Relaxed structures: Im-3m V(100) on Fd-3m ZnAl2O4(100)

4 cells of V(100) on 1 of ZnAl2O4(100), with [010] along [011]; the film is strained by −4.3% and −4.3% in the plane and +4.2% along its normal. The learned potential PET-MAD placed the film on the substrate, for up to three pairs of terminations. DFT then relaxed up to 6 Å on each side of the interface, with the rest of the substrate held and the rest of the film rigid, and the same atoms of each slab alone.

The interface (Al18O36V32Zn9), relaxed in r2SCAN+rVV10:
95
Lattice="5.7 0 0 0 5.7 0 0 0 44.8" pbc="T T F"
O 1.222 3.282 7.025
O 4.199 5.044 7.517
Al 5.586 4.091 7.606
Zn 2.373 2.898 8.413
Al 4.188 5.674 9.239
O 5.65 1.139 9.32
O 2.756 1.27 9.446
O 0.074 4.367 9.381
O 2.735 4.435 9.607
Al 1.321 0.015 9.666
Zn 5.686 2.701 10.448
O 4.08 0.008 11.309
O 1.575 0.033 11.454
Al 2.866 1.433 11.472
Al 2.852 4.278 11.472
O 1.579 2.838 11.58
O 4.114 2.848 11.572
Zn 5.621 0 12.486
O 2.85 1.587 13.371
O 2.85 4.113 13.371
Al 1.425 2.85 13.485
Al 4.275 2.85 13.485
O 0 1.587 13.6
O 0 4.113 13.6
Zn 2.85 0 14.493
O 1.263 2.85 15.386
O 4.437 2.85 15.386
Al 0 1.425 15.5
Al 0 4.275 15.5
O 1.263 0 15.615
O 4.437 0 15.615
Zn 2.85 2.85 16.508
O 0 1.263 17.401
O 0 4.437 17.401
Al 1.425 0 17.516
Al 4.275 0 17.516
O 2.85 1.263 17.63
O 2.85 4.437 17.63
Zn 0 2.85 18.523
O 1.587 0 19.416
O 4.113 0 19.416
Al 2.85 1.425 19.531
Al 2.85 4.275 19.531
O 1.587 2.85 19.645
O 4.113 2.85 19.645
Zn 0 5.645 20.529
O 2.85 1.598 21.415
O 2.85 4.103 21.433
O 5.697 1.553 21.624
Al 1.417 2.853 21.572
Al 4.282 2.853 21.571
O 5.697 4.107 21.712
Zn 2.852 0.013 22.43
Al 0.001 1.35 23.466
O 1.268 2.771 23.463
O 4.439 2.77 23.47
Al 0.007 4.205 23.734
O 1.298 5.686 23.728
O 4.386 5.693 23.757
Zn 2.863 3.073 24.743
Al 2.837 5.487 25.031
O 0.036 4.076 25.55
O 2.742 1.4 25.662
V 4.443 4.119 26.934
V 1.372 4.172 26.929
V 1.382 1.125 27.151
V 4.065 1.505 27.151
V 0.059 2.738 28.627
V 2.85 5.595 28.594
V 5.662 5.563 28.623
V 2.872 2.751 28.658
V 1.442 1.282 30.167
V 4.294 1.344 30.17
V 1.475 4.147 30.173
V 4.334 4.19 30.159
V 0.059 2.735 31.737
V 2.893 2.742 31.744
V 0.028 5.59 31.742
V 2.893 5.592 31.736
V 1.472 1.313 33.303
V 4.322 1.313 33.303
V 1.472 4.163 33.303
V 4.322 4.163 33.303
V 0.045 2.737 34.882
V 2.895 2.737 34.882
V 0.045 5.587 34.882
V 2.895 5.587 34.882
V 1.468 1.309 36.422
V 4.318 1.309 36.422
V 1.468 4.159 36.422
V 4.318 4.159 36.422
V 0.038 2.73 37.857
V 2.888 2.73 37.857
V 0.038 5.58 37.857
V 2.888 5.58 37.857

The strained slab of Im-3m V(100) alone (V32), relaxed in r2SCAN+rVV10:
32
Lattice="5.7 0 0 0 5.7 0 0 0 24" pbc="T T F"
V 1.438 1.319 6.659
V 4.288 1.319 6.659
V 1.438 4.169 6.659
V 4.288 4.169 6.659
V 0.019 2.75 8.095
V 2.869 2.75 8.095
V 0.019 5.6 8.095
V 2.869 5.6 8.095
V 1.447 1.327 9.627
V 4.296 1.327 9.627
V 1.447 4.177 9.627
V 4.296 4.177 9.627
V 0.023 2.754 11.218
V 2.873 2.754 11.218
V 0.023 5.604 11.218
V 2.873 5.604 11.218
V 1.449 1.329 12.757
V 4.299 1.329 12.757
V 1.449 4.179 12.757
V 4.299 4.179 12.757
V 0.022 2.753 14.335
V 2.872 2.753 14.335
V 0.022 5.603 14.335
V 2.872 5.603 14.335
V 1.446 1.325 15.875
V 4.296 1.325 15.875
V 1.446 4.175 15.875
V 4.296 4.175 15.875
V 0.015 2.746 17.31
V 2.865 2.746 17.31
V 0.015 5.596 17.31
V 2.865 5.596 17.31

The interface (Al18O36V32Zn9), relaxed in r2SCAN+rVV10:
95
Lattice="5.7 0 0 0 5.7 0 0 0 44.8" pbc="T T F"
O 1.256 3.025 6.836
O 4.094 4.468 7.345
Al 5.627 3.745 7.512
Zn 2.728 3.066 7.977
O 5.605 1.133 9.014
Al 4.187 5.598 9.073
O 2.794 1.261 9.158
O 0.087 4.39 9.17
Al 1.339 0.063 9.384
O 2.712 4.457 9.402
Zn 5.699 2.673 10.221
O 4.083 0.008 11.078
O 1.557 0.072 11.188
Al 2.865 1.448 11.203
Al 2.824 4.29 11.239
O 1.567 2.847 11.348
O 4.112 2.855 11.329
Zn 5.629 0.003 12.249
O 2.85 1.587 13.129
O 2.85 4.113 13.129
Al 1.425 2.85 13.244
Al 4.275 2.85 13.244
O 0 1.587 13.358
O 0 4.113 13.358
Zn 2.85 0 14.252
O 1.263 2.85 15.145
O 4.437 2.85 15.145
Al 0 1.425 15.259
Al 0 4.275 15.259
O 1.263 0 15.374
O 4.437 0 15.374
Zn 2.85 2.85 16.267
O 0 1.263 17.16
O 0 4.437 17.16
Al 1.425 0 17.274
Al 4.275 0 17.274
O 2.85 1.263 17.389
O 2.85 4.437 17.389
Zn 0 2.85 18.282
O 1.587 0 19.175
O 4.113 0 19.175
Al 2.85 1.425 19.29
Al 2.85 4.275 19.29
O 1.587 2.85 19.404
O 4.113 2.85 19.404
Zn 5.699 0.015 20.286
O 2.849 1.58 21.205
O 2.85 4.121 21.201
Al 1.436 2.845 21.307
Al 4.269 2.851 21.298
O 0.009 1.597 21.406
O 0.018 4.106 21.369
Zn 2.897 0.001 22.381
O 1.229 2.865 23.232
O 4.439 2.877 23.224
Al 5.682 4.315 23.215
Al 5.652 1.407 23.289
O 4.539 5.686 23.341
O 1.27 0.003 23.535
Zn 2.85 2.893 24.38
Al 1.708 0.162 25.351
O 3.063 1.288 25.39
O 2.387 4.234 25.672
V 3.495 1.473 27.196
V 0.898 4.116 27.2
V 3.644 4.205 27.209
V 0.407 1.306 27.356
V 2.133 5.689 28.732
V 2.127 2.797 28.806
V 4.992 2.837 28.848
V 4.978 5.652 28.802
V 0.775 4.246 30.347
V 3.616 4.276 30.329
V 0.72 1.385 30.363
V 3.544 1.415 30.354
V 2.181 2.829 31.911
V 5.03 2.845 31.928
V 2.185 5.691 31.913
V 5.036 5.681 31.928
V 0.78 1.413 33.487
V 3.63 1.413 33.487
V 0.78 4.263 33.487
V 3.63 4.263 33.487
V 2.203 2.837 35.066
V 5.053 2.837 35.066
V 2.203 5.687 35.066
V 5.053 5.687 35.066
V 0.777 1.409 36.606
V 3.627 1.409 36.606
V 0.777 4.259 36.606
V 3.627 4.259 36.606
V 2.196 2.83 38.041
V 5.046 2.83 38.041
V 2.196 5.68 38.041
V 5.046 5.68 38.041
